Relaxed crystal structures

NaGeBr3 (Cc), relaxed in r2SCAN+rVV10:
{"group": "Cc", "cell": {"a": 13.834, "b": 7.087, "c": 7.947, "beta": 129.49}, "sites": [["Na", "4a", 0, 0.2392, 0], ["Ge", "4a", 0.1763, 0.2699, 0.7747], ["Br", "4a", -0.0445, 0.3925, 0.6003], ["Br", "4a", 0.1044, 0.0881, 0.4296], ["Br", "4a", 0.2478, 0.4249, 0.2114]]}

RbGeBr3 (Cc), relaxed in r2SCAN+rVV10:
{"group": "Cc", "cell": {"a": 13.072, "b": 7.767, "c": 7.822, "beta": 121.34}, "sites": [["Rb", "4a", 0, 0.2433, 0], ["Ge", "4a", 0.2325, 0.2611, 0.7116], ["Br", "4a", 0.0076, 0.3013, 0.529], ["Br", "4a", 0.2269, 0.0626, 0.445], ["Br", "4a", 0.2736, 0.465, 0.0796]]}

KGeBr3 (Cc), relaxed in r2SCAN+rVV10:
{"group": "Cc", "cell": {"a": 12.202, "b": 7.746, "c": 7.925, "beta": 117.83}, "sites": [["K", "4a", 0, 0.2235, 0], ["Ge", "4a", 0.2304, 0.2653, 0.7245], ["Br", "4a", 0.0118, 0.3644, 0.6028], ["Br", "4a", 0.1882, 0.0769, 0.432], ["Br", "4a", 0.3007, 0.4751, 0.1073]]}

RbGeBr3 (P21), relaxed in r2SCAN+rVV10:
{"group": "P2_1", "cell": {"a": 7.627, "b": 7.886, "c": 5.64, "beta": 89.07}, "sites": [["Rb", "2a", 0.7302, 0.52, 0.5043], ["Ge", "2a", 0.7627, 0.0277, 0.0204], ["Br", "2a", 0.7534, 0.0006, 0.4744], ["Br", "2a", 0.0539, 0.1808, 0.0045], ["Br", "2a", 0.569, 0.2928, 0.0133]]}
